Computed properties of Fe5Al2C3 (R-3m)

Fe5Al2C3 was modelled from Cr5Al2C3 (R-3m; itself a constructed crystal) by replacing Cr by Fe.

Method
VASP relaxed the cell in r2SCAN, with PBE PAW potentials (C, Al, Fe), a 520 eV cutoff, Gaussian smearing of 0.1 eV. A copy was also relaxed with PBEsol (VASP).

Computing times, on virtual CPUs of a shared Intel Xeon server
Method | k-points | One run
r2SCAN (VASP) | 12×12×12 | not given
PBEsol (VASP) | 12×12×12 | not given
PBEsol+DMFT (w2dynamics) | 14×14×14 | 14 min on 16 CPUs
One run is the wall time to compute the 10-atom cell from scratch, at fixed geometry with those k-points, plus any analysis of its bands, orbitals and charges, which differs between methods. DMFT's k-points and times are for primitive cells, which can have fewer atoms, and one run covers its bands and all the iterations of its loop.

r2SCAN tends to overstate a metal's moments. The formation energy's elemental references include diamond-cubic C. Bulk Fe5Al2C3 was computed with parallel spins. At its relaxed geometry under PBEsol, one antiparallel start ends about 60 meV per magnetic atom higher, and no other order was tried. That test may not hold for r2SCAN, which finds much larger moments.

Structure
The crystal is trigonal (R-3m). Its primitive cell in JSON:
{"lattice_angstrom": [[-1.418, 2.4561, 0.0], [1.418, 2.4561, 0.0], [1.418, -0.8187, -14.5988]], "species": ["C", "C", "C", "Al", "Al", "Fe", "Fe", "Fe", "Fe", "Fe"], "fractional": [[0.0, 0.5, 0.5], [0.2765, 0.3617, 0.9148], [0.7235, 0.6383, 0.0852], [0.8066, 0.0967, 0.7099], [0.1934, 0.9033, 0.2901], [0.0, 0.0, 0.0], [0.6196, 0.1902, 0.4293], [0.3804, 0.8098, 0.5707], [0.431, 0.2845, 0.1465], [0.569, 0.7155, 0.8535]]}

Properties
Formation energy (eV/atom): r2SCAN gives 0.157, PBEsol gives −0.039
Spin moment per atom (μB): r2SCAN gives 0.69, PBEsol gives 0.37
Volume per atom (Å³): r2SCAN gives 10.17, PBEsol gives 9.96

It has no band gap in r2SCAN, and the states at the Fermi level are mainly Fe d. Dynamical mean-field theory (PBEsol+DMFT in w2dynamics; U = 6.6 eV and J = 0.82 eV on Fe d) describes the paramagnet at 600 K. Such results depend on U and J. The paramagnet is a metal whose quasiparticles are damped, so its mass enhancement is rough. It has a mass enhancement of 2.1 and unscreened d moments of up to 1.0 μB.

Stability
At 0 K, the machine-learned potential SevenNet-l3i5 finds it unstable, with imaginary vibration in a supercell of 40 atoms (down to 60i cm⁻¹). In r2SCAN it is unstable against its elements.